Relaxed structures: InAs/In0.75Al0.25As0.875P0.125 on InAs(001)

Each layer is strained to the substrate's lattice, and an alloy is one quasirandom cell.

A superlattice of the two layers (Al5As44In43P4), relaxed in r2SCAN:
96
Lattice="8.6069 0 0 0 8.6069 0 0 0 35.6482" pbc="T T T"
In 8.591 -0.001 0.808
In 4.31 4.344 0.79
In 8.602 4.303 0.785
In 4.32 8.566 0.784
As 2.151 4.309 2.301
As 6.457 4.31 2.314
As 2.158 8.601 2.296
As 6.449 8.6 2.328
In 2.158 2.15 3.814
In 6.449 2.155 3.827
In 2.148 6.456 3.827
In 6.458 6.452 3.842
As 0.003 2.151 5.335
As 4.3 2.152 5.346
As 4.299 6.454 5.348
As 0.003 6.456 5.355
In 0 0.005 6.865
In 4.302 0.001 6.866
In 0.001 4.299 6.862
In 4.301 4.302 6.864
As 2.15 0.001 8.386
As 6.456 0.001 8.385
As 2.15 4.302 8.382
As 6.455 4.302 8.381
In 2.149 2.154 9.903
In 6.455 2.154 9.905
In 2.149 6.452 9.901
In 6.456 6.453 9.903
As 0 2.161 11.427
As 4.301 2.154 11.419
As 0 6.446 11.426
As 4.301 6.453 11.419
In 0.004 0 12.93
In 4.296 0.001 12.933
In 4.301 4.303 12.942
In 0 4.304 12.964
As 6.457 0.003 14.433
As 2.147 0.001 14.458
As 2.164 4.302 14.481
As 6.44 4.301 14.475
In 2.165 2.142 15.996
In 6.44 2.132 15.976
In 2.168 6.464 15.989
In 6.435 6.475 15.966
As 4.313 2.051 17.529
As 8.596 2.163 17.487
As 8.593 6.445 17.469
As 4.314 6.555 17.53
Al 4.31 0.001 18.921
In 4.347 4.301 18.938
In 8.552 4.313 19.012
In 8.6 8.599 18.972
As 2.283 8.601 20.336
As 6.324 0.003 20.359
As 2.181 4.308 20.419
P 6.414 4.302 20.447
In 2.224 2.134 21.882
In 6.376 2.175 21.887
In 6.346 6.433 21.877
In 2.26 6.471 21.901
As 8.603 6.459 23.242
As 0.009 2.15 23.291
As 4.286 2.156 23.524
P 4.307 6.45 23.471
Al 4.29 8.535 24.741
In 0.03 4.327 24.772
Al 4.287 4.375 24.754
In 0.022 8.585 24.757
As 6.343 4.313 26.117
As 6.35 8.597 26.087
As 2.278 4.414 26.212
As 2.264 8.498 26.184
In 2.216 2.143 27.612
In 6.387 2.135 27.601
Al 2.21 6.467 27.622
In 6.403 6.472 27.618
As 0.098 6.446 28.94
As 8.6 2.163 29.031
As 4.206 6.548 29.109
As 4.307 2.059 29.205
In 8.581 4.336 30.529
In 0.019 8.578 30.491
Al 4.288 8.584 30.533
In 4.325 4.327 30.566
As 2.251 8.592 31.937
As 6.36 8.575 31.894
As 2.144 4.315 32.028
P 6.458 4.332 31.984
In 6.439 2.171 33.382
In 2.167 2.128 33.467
In 6.399 6.435 33.458
In 2.21 6.476 33.515
As 8.584 2.138 34.923
As 8.593 6.468 34.934
As 4.328 2.155 34.958
P 4.32 6.451 34.97
